Relaxed surfaces of N2AsNa (I-42d)

Miller indices refer to the conventional cell with roughly a = 5.2 Å, c = 7.6 Å. A slab's termination, or an adsorbate's site, needn't be the most stable one. Unless it was free, the lattice is the bulk crystal's, which may come from another functional.

A (112) slab (8 As, 16 N and 8 Na atoms), relaxed in r2SCAN with the first 16 atoms held:
32
Lattice="5.1881 0 0 0 7.4289 0 0 0 23.4884" pbc="T T F"
N 2.078 3.37 10.003
N 4.672 5.916 10.003
N 1.585 0.344 10.484
N 4.179 1.513 10.484
As 5.057 0 10.892
As 2.463 1.857 10.892
Na 5.057 3.714 10.892
Na 2.463 5.572 10.892
N 2.012 2.202 12.596
N 4.606 7.085 12.596
N 4.113 4.059 13.077
N 1.519 5.227 13.077
Na 2.398 0 13.485
Na 4.992 1.857 13.485
As 2.398 3.714 13.485
As 4.992 5.572 13.485
N 2.077 2.23 7.771
N 4.671 7.056 7.771
Na 2.361 0.012 8.001
Na 4.956 1.846 8.001
N 4.302 3.99 7.977
N 1.708 5.297 7.977
As 2.579 3.806 8.274
As 5.173 5.48 8.274
N 1.942 3.4 15.214
N 4.536 5.886 15.214
N 1.37 0.391 15.538
N 3.964 1.467 15.538
Na 4.791 3.643 15.86
Na 2.197 5.643 15.86
As 4.893 0.017 16.149
As 2.299 1.841 16.149
